Relaxed structures from a DFT study of NH adsorbed on Si-terminated ZrSi2(021) (axes c < a < b)

They can include metastable forms and reference structures, such as a clean host or a free molecule. Learned potentials proposed many of the starting structures, and made any amorphous part.

A slab (HNSi36Zr18), relaxed in rev-vdW-DF2 with the first 30 atoms held:
56
Lattice="9.9472 0 0 -3.7619 9.2084 0 0 0 25" pbc="T T F"
Si 2.498 0.55 6
Si 4.559 3.619 6
Si 6.621 6.689 6
Si 7.399 1.712 6.352
Si -0.487 4.781 6.352
Si 1.575 7.851 6.352
Zr 9.669 0.187 7.045
Zr 1.783 3.256 7.045
Zr 3.845 6.326 7.045
Zr 4.782 1.242 7.301
Zr 6.844 4.311 7.301
Zr -1.041 7.381 7.301
Si -0.833 2.787 7.994
Si 1.229 5.856 7.994
Si 3.291 8.926 7.994
Si 2.007 0.879 8.345
Si 4.068 3.949 8.345
Si 6.13 7.018 8.345
Si 5.917 2.707 9.291
Si -1.969 5.777 9.291
Si 0.093 8.846 9.291
Si 8.756 0.8 9.642
Si 0.871 3.869 9.642
Si 2.932 6.939 9.642
Zr 3.141 2.345 10.335
Zr 5.202 5.414 10.335
Zr -2.683 8.484 10.335
Zr 6.14 0.33 10.591
Zr 8.202 3.4 10.591
Zr 0.316 6.469 10.591
Si 0.514 1.881 11.284
Si 2.574 4.953 11.277
Si 4.639 8.021 11.284
Si 5.391 3.061 11.674
Si -2.476 6.126 11.652
Si -0.422 9.183 11.652
Si 7.209 1.839 12.61
Si -0.658 4.876 12.602
Si 1.423 7.973 12.602
Si -3.538 9.058 12.941
Si 2.243 2.947 13.014
Si 4.306 6.018 13.014
Zr 4.513 1.387 13.627
Zr 6.608 4.506 13.627
Zr -1.25 7.521 13.62
Zr -0.429 2.411 13.92
Zr 1.649 5.574 13.893
Zr 3.792 8.694 13.92
Si 1.832 0.976 14.494
Si 3.846 4.098 14.53
Si 5.974 7.143 14.494
Si -0.885 4.986 14.939
Si 1.235 8.142 14.939
Si 6.813 2.104 15.03
N 8.261 1.132 15.339
H 8.569 0.925 16.292

A slab (HNSi36Zr18), relaxed in rev-vdW-DF2 with the first 30 atoms held:
56
Lattice="9.9472 0 0 -3.7619 9.2084 0 0 0 25" pbc="T T F"
Si 2.498 0.55 6
Si 4.559 3.619 6
Si 6.621 6.689 6
Si 7.399 1.712 6.352
Si -0.487 4.781 6.352
Si 1.575 7.851 6.352
Zr 9.669 0.187 7.045
Zr 1.783 3.256 7.045
Zr 3.845 6.326 7.045
Zr 4.782 1.242 7.301
Zr 6.844 4.311 7.301
Zr -1.041 7.381 7.301
Si -0.833 2.787 7.994
Si 1.229 5.856 7.994
Si 3.291 8.926 7.994
Si 2.007 0.879 8.345
Si 4.068 3.949 8.345
Si 6.13 7.018 8.345
Si 5.917 2.707 9.291
Si -1.969 5.777 9.291
Si 0.093 8.846 9.291
Si 8.756 0.8 9.642
Si 0.871 3.869 9.642
Si 2.932 6.939 9.642
Zr 3.141 2.345 10.335
Zr 5.202 5.414 10.335
Zr -2.683 8.484 10.335
Zr 6.14 0.33 10.591
Zr 8.202 3.4 10.591
Zr 0.316 6.469 10.591
Si 0.505 1.888 11.273
Si 2.581 4.957 11.282
Si 4.635 8.014 11.282
Si -0.394 9.174 11.642
Si 5.403 3.058 11.657
Si -2.488 6.119 11.657
Si 7.237 1.831 12.604
Si -0.658 4.886 12.604
Si 1.418 7.956 12.592
Si 2.27 2.957 12.956
Si 4.342 5.992 13.022
Si -3.58 9.059 12.956
Zr 4.58 1.397 13.62
Zr 6.641 4.448 13.634
Zr -1.261 7.51 13.62
Zr 1.679 5.561 13.867
Zr 3.734 8.62 13.867
Zr -0.346 2.46 14.031
Si 1.925 0.934 14.459
Si 3.877 4.048 14.542
Si 5.965 7.158 14.541
Si 7.007 1.955 14.937
Si -0.861 5.052 14.937
Si 1.207 8.098 14.931
N 0.831 1.67 15.571
H 0.891 1.643 16.588
